Relaxed structures: amorphous Si51B36Al13 oxide

A learned potential made each cell by melting and quenching, and DFT then relaxed it at 0 K.

A cell of the glass, with its volume free (Al5B13O63Si18), relaxed in r2SCAN+rVV10:
99
Lattice="11.2449 0 0 0 11.2449 0 0 0 11.2449" pbc="T T T"
O 5.624 3.226 0.226
O 9.373 7.441 0.29
O 10.667 10.448 0.383
Al 6.315 10.867 0.429
O 3.798 7.801 0.604
B 2.454 8.097 0.779
O 3.467 1.781 0.917
Si 5.348 4.679 0.869
B 8.007 1.656 1.041
O 6.648 5.522 1.341
O 3.382 10.379 1.326
O 1.155 0.777 1.499
O 5.666 9.74 1.498
O 7.495 0.411 1.577
Si 2.747 0.576 1.727
O 7.927 2.763 1.799
Si 11.185 10.988 1.828
O 1.85 7.682 1.879
Al 9.377 7.73 1.973
B 4.412 9.699 2.001
O 4.441 4.417 2.202
O 8.636 9.277 2.239
O 9.837 0.425 2.502
Si 8.482 10.782 2.7
O 0.444 9.868 2.797
Si 6.956 5.974 2.866
O 8.504 6.436 2.901
O 5.642 2.538 3.149
B 4.501 3.363 3.08
O 10.659 7.338 3.143
Al 0.942 8.28 3.205
O 4.179 9.079 3.198
O 3.137 0.623 3.271
Si 7.173 3.059 3.251
O 5.969 7.1 3.41
O 6.994 4.603 3.722
O 3.451 3.111 3.892
O 7.703 10.88 4.094
Si 5.169 8.272 4.205
O 8.176 2.444 4.336
Al 9.653 6.403 4.398
Si 3.09 1.637 4.5
O 1.316 8.325 4.924
O 6.216 9.247 4.967
B 7.396 9.916 5.046
O 1.615 1.556 5.133
O 9.639 4.609 5.224
O 10.598 2.161 5.335
B 0.687 2.544 5.29
O 4.224 7.536 5.283
O 8.671 7.49 5.34
Si 9.223 2.997 5.433
O 1.068 3.827 5.402
O 4.217 1.105 5.498
O 11.128 6.568 5.568
B 0.235 7.943 5.613
B 9.171 8.615 5.895
O 8.326 9.711 6.041
Al 0.017 4.946 6.137
O 10.53 8.786 6.165
B 3.52 7.824 6.406
O 6.446 1.713 6.632
Si 4.87 1.45 6.908
O 8.593 2.673 6.904
O 2.756 6.815 6.963
O 3.66 9.056 7.018
B 7.594 1.849 7.341
O 4.25 2.842 7.447
O 0.057 4.818 7.824
O 4.56 0.21 7.879
Si 4.376 9.889 8.19
O 5.911 9.321 8.381
O 7.684 1.154 8.524
O 3.214 4.653 8.509
Si 2.76 6.19 8.459
B 3.736 3.404 8.578
B 0.086 5.778 8.768
O 1.294 6.351 9.145
O 3.845 7.131 9.225
O 8.237 8.032 9.161
O 10.158 6.21 9.327
O 9.882 11.233 9.341
Si 6.916 8.835 9.529
O 10.654 8.757 9.587
O 3.532 9.784 9.579
O 1.273 10.589 9.618
O 3.749 2.686 9.743
Si 8.418 0.471 9.75
Si 9.62 7.58 9.969
B 2.252 9.713 10.066
Si 10.982 10.248 10.06
O 7.458 10.329 10.303
Si 4.613 7.153 10.641
O 6.033 7.956 10.556
O 5.444 0.771 10.777
O 8.423 1.533 10.997
Si 4.554 2.085 10.997
O 4.717 5.574 10.956
O 1.828 8.819 11.014

A cell of the glass, with its volume free (Al5B13O65Si19), relaxed in r2SCAN+rVV10:
102
Lattice="11.2868 0 0 0 11.2868 0 0 0 11.2868" pbc="T T T"
O 8.061 9.143 0.047
Si 8.302 2.753 0.084
Si 5.174 6.301 0.236
O 3.83 7.237 0.176
B 2.792 8.102 0.363
O 0.83 4.293 0.456
O 6.719 10.968 0.672
O 9.657 3.278 0.844
B 7.342 9.82 0.993
O 0.642 10.357 1.014
B 6.471 0.935 1.124
O 7.484 1.849 1.136
O 0.827 1.9 1.099
Si 11.181 3.303 1.337
O 8.673 6.818 1.254
O 2.902 0.96 1.521
O 5.197 1.302 1.458
O 10.997 8.018 1.747
O 5.44 5.8 1.761
O 2.266 8.269 1.811
B 4.139 0.728 2.106
B 1.684 1.223 2.105
Si 0.702 9.224 2.12
O 7.19 9.266 2.236
Si 9.803 7.124 2.372
O 3.361 6.332 2.693
B 4.626 5.769 2.841
O 0.034 3.597 2.905
O 10.414 5.755 2.93
B 2.724 7.48 2.946
O 4.277 0.011 3.258
O 1.314 1.075 3.34
B 11.181 4.813 3.536
O 9.168 8.007 3.551
Si 8.023 9.139 3.62
O 0.62 9.74 3.591
O 8.671 10.601 3.911
O 5.041 5.214 3.991
O 6.606 0.853 4.186
O 2.422 7.952 4.159
Al 0.966 11.154 4.55
Si 5.038 0.632 4.589
O 4.338 2.089 4.75
O 0.551 5.031 4.696
O 6.991 8.591 4.703
Si 7.982 0.411 4.921
O 8.835 1.737 5.319
O 4.574 8.468 5.485
O 10.995 0.415 5.571
Si 4.861 5.468 5.592
Si 3.141 7.758 5.618
O 2.32 3.283 5.801
O 2.167 10.765 5.752
O 3.417 6.187 5.859
Si 6.086 8.065 5.909
O 4.963 11.092 5.941
Si 0.93 4.065 5.96
Si 3.839 2.802 6.119
O 6.069 6.438 6.061
Si 10.213 1.628 6.204
O 10.983 3.051 6.17
O 7.773 10.877 6.267
O 4.827 4.08 6.368
O 2.299 8.387 6.836
Si 1.966 9.965 7.101
O 1.062 5.06 7.205
O 6.58 8.704 7.282
O 3.998 1.865 7.398
Al 4.788 0.31 7.611
Si 7.321 10.128 7.622
O 9.919 1.3 7.792
O 0.582 10.061 7.882
O 3.167 10.586 8.192
O 8.696 9.734 8.342
B 0.684 5.561 8.377
O 11.02 6.559 8.437
O 6.252 11.053 8.372
Al 10.318 9.983 8.655
B 3.051 0.036 9.375
Si 10.21 1.437 9.382
O 1.234 5.035 9.535
O 4.191 0.739 9.641
O 0.17 2.373 9.763
Si 10.495 7.201 9.828
O 10.908 8.771 9.91
O 10.609 11.209 9.911
O 8.894 7.074 9.954
O 1.915 0.175 10.117
O 8.836 1.942 10.081
B 4.226 2.1 10.101
O 5.481 2.643 10.147
O 3.085 2.684 10.464
B 5.945 3.869 10.566
O 5.101 4.954 10.622
Al 0.803 10.037 10.603
Al 1.564 1.923 10.673
O 2.179 8.834 10.749
B 0.665 5.225 10.757
O 7.284 3.962 10.924
O 11.187 6.323 11.018
O 6.451 7.152 11.054
Si 8.006 7.52 11.234

A cell of the glass, with its volume free (Al4B14O65Si19), relaxed in r2SCAN+rVV10:
102
Lattice="10.9928 0 0 0 10.9928 0 0 0 10.9928" pbc="T T T"
O 2.698 1.481 0.402
O 9.641 3.21 0.397
O 6.331 2.571 0.471
Al 8.606 7.632 0.622
O 2.704 5.902 1.134
O 4.085 10.409 1.194
Si 3.418 0.825 1.69
O 4.715 4.344 1.665
Al 0.363 5.922 1.742
O 5.082 6.918 1.738
Si 5.55 2.987 1.84
O 9.704 6.799 1.802
Si 10.234 3.175 1.918
O 7.362 7.703 1.854
O 0.463 4.197 1.97
Si 4.005 5.746 2.098
O 4.592 1.772 2.249
O 10.375 1.593 2.3
B 6.07 7.613 2.37
O 2.394 0.606 2.918
O 6.67 3.107 2.976
O 9.186 3.773 2.985
O 1.125 6.901 2.968
Al 8.621 6.887 3.25
O 7.438 5.639 3.377
Si 7.759 4.103 3.615
O 5.818 8.231 3.568
O 10.11 10.146 3.563
Si 10.099 0.781 3.676
O 3.708 5.731 3.704
B 0.297 7.209 3.937
O 10.214 6.218 4.261
Si 1.993 0.965 4.441
O 8.719 1.262 4.388
O 8.344 8.192 4.372
O 0.392 1.088 4.607
O 0.233 8.34 4.645
O 6.855 10.43 4.598
Si 6.891 8.813 4.66
B 10.394 9.418 4.714
O 2.472 2.427 4.947
O 0.509 4.287 4.854
O 7.792 3.869 5.226
O 5.169 4.15 5.165
B 10.564 5.204 5.175
Si 4.044 5.306 5.236
Si 7.495 0.719 5.33
O 2.596 10.81 5.401
O 6.33 1.802 5.622
Si 1.663 3.561 5.775
Si 6.39 3.395 5.883
O 2.774 4.697 6.026
O 10.096 9.849 5.967
O 4.553 6.528 6.17
O 6.384 8.404 6.152
O 10.02 5.248 6.431
O 8.113 0.347 6.786
O 3.859 8.979 6.795
Si 5.044 7.886 6.872
Si 3.131 10.42 6.861
O 0.94 3.048 7.146
Si 9.599 10.806 7.144
O 10.625 1.059 7.235
O 0.976 6.303 7.248
O 6.342 3.778 7.446
O 4.106 0.581 7.455
B 10.817 5.626 7.461
B 0.015 2.24 7.78
O 1.905 10.313 7.927
O 7.598 5.561 8.45
B 1.611 6.816 8.386
O 5.425 7.645 8.446
B 6.697 4.506 8.503
O 9.506 9.98 8.525
O 10.431 5.328 8.741
B 4.064 0.953 8.78
O 1.061 8.004 8.806
O 10.474 2.622 8.986
O 3.337 2.038 9.146
O 2.523 6.143 9.093
Si 1.618 9.441 9.264
B 7.899 6.333 9.496
O 7.874 2.614 9.627
B 5.954 7.973 9.64
O 4.74 0.199 9.711
O 6.173 4.203 9.75
B 10.354 5.787 9.983
Si 9.379 2.242 10.124
O 7.15 7.33 10.063
O 2.984 9.244 10.091
Si 9.89 10.204 10.095
O 0.523 10.166 10.188
B 6.779 3.102 10.312
O 9.059 6.28 10.317
B 2.778 2.409 10.365
O 9.427 0.694 10.54
O 2.276 3.626 10.488
Al 2.181 5.308 10.566
O 5.52 8.863 10.55
Si 4.315 9.948 10.655
O 0.389 5.859 10.875
O 9.223 9.079 10.985

A cell of the glass, with its volume free (Al5B13O65Si19), relaxed in r2SCAN+rVV10:
102
Lattice="11.1207 0 0 0 11.1207 0 0 0 11.1207" pbc="T T T"
B 3.617 8.456 0.329
O 9.879 3.138 0.444
O 4.846 7.836 0.422
O 7.474 8.496 0.436
Si 8.753 9.505 0.538
O 10.094 8.593 0.645
O 3.37 9.644 0.948
Si 8.359 2.936 1.02
Si 11.119 4.038 0.98
O 5.023 2.347 1.27
Si 6.155 8.105 1.287
O 8.107 1.401 1.426
B 0.068 8.752 1.453
O 0.797 9.894 1.484
O 2.259 0.888 1.624
O 10.364 5.36 1.562
Al 8.056 5.661 1.674
Si 2.299 10.402 1.866
O 0.901 3.207 1.995
O 6.41 6.536 1.981
O 8.639 10.286 1.964
B 8.814 0.499 2.177
O 8.036 3.996 2.167
O 0.378 7.718 2.307
O 5.847 9.175 2.424
O 5.233 4.546 2.649
Si 1.88 2.091 2.653
Si 4.791 2.968 2.697
B 5.367 5.868 2.742
Si 10.511 6.505 2.696
O 8.903 6.913 2.703
O 9.718 0.942 3.088
O 3.223 2.84 3.136
O 2.746 10.098 3.386
O 4.604 6.667 3.505
O 5.724 2.186 3.766
B 5.861 9.083 3.81
O 1.046 1.395 3.858
O 11.024 5.797 4.024
Si 10.829 0.548 4.191
O 2.478 5.98 4.246
B 3.676 10.387 4.341
Al 8.162 7.352 4.383
O 6.841 8.43 4.43
O 11.086 10.088 4.385
B 3.77 6.235 4.541
O 4.867 9.739 4.489
O 7.716 5.709 4.676
Si 1.096 6.215 5.066
O 9.546 8.055 5.094
O 3.383 0.232 5.279
Si 5.984 2.487 5.335
O 1.034 7.817 5.314
Si 10.887 8.831 5.419
O 10.277 1.131 5.596
O 7.433 3.167 5.578
O 4.847 3.578 5.753
O 4.27 6.115 5.791
Si 7.753 4.743 5.962
O 5.764 1.101 6.166
O 0.892 5.301 6.351
Si 4.346 0.415 6.591
B 11.017 1.445 6.667
Si 4.962 4.931 6.658
O 9.131 4.853 6.75
O 6.525 5.226 6.923
O 10.898 9.351 6.95
Al 10.728 4.491 7.127
O 10.952 2.707 7.2
O 4.499 10.039 7.228
O 0.705 0.608 7.391
O 3.639 1.459 7.619
O 4.205 4.709 8.04
Si 0.648 10.2 7.992
O 2.136 9.678 8.232
Si 3.686 9.213 8.369
O 3.653 7.584 8.451
O 10.992 4.359 8.925
Al 0.157 2.502 8.974
Si 3.289 1.96 9.122
O 1.495 6.097 9.147
O 1.833 2.553 9.297
B 4.64 4.59 9.388
O 10.976 10.242 9.392
O 10.147 1.344 9.575
O 6.036 4.847 9.649
Si 2.96 6.661 9.636
O 4.478 2.997 9.716
B 0.8 5.072 9.682
O 4.474 9.692 9.715
B 10.017 0.018 9.819
O 3.449 0.651 10.068
B 4.617 11.017 10.08
O 3.81 5.416 10.213
O 5.794 0.496 10.345
B 7.034 4.615 10.479
O 8.927 10.609 10.494
Al 5.654 2.159 10.838
O 2.623 7.754 10.821
O 7.218 3.169 10.879
O 0.964 4.643 10.965
O 7.88 5.478 11.061

A cell of the glass, with its volume free (Al5B13O63Si18), relaxed in r2SCAN+rVV10:
99
Lattice="11.0225 0 0 0 11.0225 0 0 0 11.0225" pbc="T T T"
O 4.265 3.326 0.019
Si 5.831 2.877 0.091
O 2.91 9.985 0.389
B 3.031 3.444 0.468
B 10.172 2.762 0.555
O 1.966 5.785 0.71
Al 1.306 9.078 0.694
O 8.916 3.131 0.907
O 1.731 0.883 1.02
B 2.886 0.21 1.078
O 10.425 7.243 1.054
O 0.073 2.826 1.557
O 6.436 2.803 1.598
O 2.618 3.203 1.728
B 1.725 6.495 1.843
O 2.303 7.8 1.759
O 3.919 0.599 1.851
O 6.176 10.31 1.921
O 0.335 9.599 1.963
O 8.25 0.93 2.129
Si 1.421 2.125 2.052
Si 7.976 2.518 2.084
O 8.553 9.27 2.095
Al 10.065 8.505 2.292
Si 7.68 10.487 2.558
Si 4.828 10.591 2.748
B 3.279 8.085 2.806
O 3.925 9.255 2.813
O 1.117 5.972 2.912
O 1.311 1.643 3.55
O 8.289 3.196 3.521
O 3.429 7.1 3.68
O 10.132 7.533 3.75
Si 11.001 6.256 4.05
O 5.192 0.243 4.179
O 10.245 4.855 4.243
O 7.47 10.569 4.181
B 6.46 0.267 4.77
Si 9.036 3.892 4.774
Si 1.812 1.321 5.07
O 2.434 10.835 5.08
Al 2.815 7.092 5.279
O 0.929 6.633 5.427
O 2.781 2.521 5.474
O 7.986 4.773 5.626
O 9.625 2.839 5.831
O 6.743 0.947 5.893
O 2.755 8.646 5.931
O 0.544 1.227 6.079
B 2.525 9.949 6.142
O 5.621 3.063 6.231
O 3.489 5.839 6.234
O 7.091 6.885 6.649
B 6.377 2.03 6.669
Al 3.979 2.797 6.67
O 9.82 6.132 6.839
Si 10.661 2.258 6.925
Si 8.222 5.746 6.883
Si 0.269 6.757 7
O 2.38 10.399 7.438
B 6.857 7.96 7.451
O 0.169 8.286 7.524
O 4.201 1.311 7.551
O 0.51 3.365 7.702
Si 2.976 5.53 7.703
O 7.968 8.684 7.751
O 6.914 2.036 7.942
O 3.127 3.896 7.949
O 1.4 5.982 7.89
O 5.603 8.182 7.985
O 9.87 1.49 8.123
Si 3.174 0.426 8.372
O 7.949 5.154 8.372
B 8.225 9.73 8.594
Al 1.756 3.02 8.837
O 3.823 6.3 8.843
O 7.187 10.548 8.92
Si 10.668 8.659 9.036
O 9.518 9.829 9.064
Si 7.075 1.108 9.23
O 2.17 1.397 9.177
Si 4.981 7.355 9.235
B 9.642 1.776 9.434
O 4.044 10.523 9.412
O 9.936 7.266 9.479
Si 7.308 5.364 9.848
O 6.221 6.569 9.902
O 8.451 1.482 9.989
O 0.846 8.949 10.06
O 5.93 1.459 10.339
O 10.56 2.37 10.299
O 6.591 4.006 10.272
O 4.285 8.344 10.346
B 3.802 9.603 10.329
O 1.99 3.849 10.501
O 10.985 5.13 10.592
Si 9.921 6.39 10.828
O 8.455 5.74 10.929
B 1.23 4.959 10.962

A cell of the glass, with its volume free (Al5B13O65Si19), relaxed in r2SCAN+rVV10:
102
Lattice="11.0681 0 0 0 11.0681 0 0 0 11.0681" pbc="T T T"
O 7.827 10.548 0.033
Si 7.983 5.025 0.323
Si 1.428 2.175 0.484
O 5.092 2.228 0.466
O 1.923 0.665 0.635
O 2.509 8.397 0.681
O 8.387 1.624 0.842
O 10.918 2.318 0.791
Al 4.064 7.288 0.844
B 7.832 0.383 1.041
Si 1.395 7.248 0.999
Al 2.878 10.285 0.98
O 7.245 6.184 1.097
O 9.032 4.141 1.177
O 4.947 4.728 1.187
O 2.631 6.066 1.263
O 2.227 3.302 1.402
Si 9.494 2.613 1.458
B 4.905 1.89 1.78
B 6.77 7.267 1.86
O 5.424 7.54 1.872
O 4.336 0.71 2.1
Si 2.295 4.702 2.222
O 7.317 0.063 2.262
O 0.651 7.38 2.429
O 7.711 7.952 2.549
O 2.996 9.83 2.678
O 5.262 2.724 2.806
Si 5.047 4.331 2.778
O 0.863 5.042 2.894
O 9.659 2.309 3.041
B 0.093 6.219 2.987
O 3.526 4.664 3.286
Si 4.021 10.807 3.392
O 6.305 4.997 3.511
O 9.951 6.226 3.522
Al 8.735 7.43 3.838
Si 6.875 10.904 3.778
O 0.917 1.13 3.874
O 5.429 10.237 3.904
Si 10.468 1.599 4.213
O 9.928 8.865 4.478
O 7.871 9.844 4.512
O 7.063 1.24 4.579
B 9.189 10.069 4.58
O 9.752 0.219 4.7
O 3.334 0.47 4.664
Si 1.781 0.351 5.026
Si 6.621 5.583 5.017
O 7.686 6.755 5.033
O 1.269 9.895 5.175
O 10.592 2.635 5.426
O 5.111 5.934 5.464
O 0.671 7.336 5.597
Si 0.134 8.841 5.627
B 7.101 1.413 5.932
O 7.126 4.363 5.969
O 0.776 4.813 6.331
O 1.586 1.156 6.424
O 8.026 2.268 6.497
B 8.134 3.624 6.475
Si 10.782 3.665 6.62
O 2.859 6.458 6.613
O 6.283 0.692 6.739
Si 1.263 6.329 6.738
Si 4.312 5.839 6.849
O 10.461 9.314 6.939
O 9.3 4.191 6.993
O 4.127 4.314 7.386
B 1.038 1.332 7.626
O 0.457 2.68 7.867
O 5.274 6.607 7.876
O 5.694 2.76 8.221
O 0.749 6.707 8.177
Si 5.882 1.158 8.251
B 4.742 3.705 8.436
O 0.905 0.482 8.623
O 4.454 0.511 8.614
Al 9.963 9.203 8.593
O 5.166 9.081 8.747
O 2.567 9.826 8.852
O 8.608 10.2 8.875
O 9.491 7.521 8.995
B 1.283 10.245 9.023
Si 5.518 7.55 9.145
B 0.652 3.354 9.212
O 6.984 0.787 9.348
O 11.021 4.447 9.343
Si 4.09 10.162 9.318
Al 10.795 6.205 9.488
B 8.361 6.959 9.528
O 7.12 7.427 9.467
O 0.318 9.488 9.548
O 4.438 4.073 9.725
B 7.838 10.849 9.74
O 1.541 2.719 9.999
O 8.801 5.777 10.159
O 4.606 7.031 10.331
O 6.916 4.026 10.686
O 4.176 10.193 10.909
Si 5.358 3.753 11.011
O 0.386 6.742 10.985
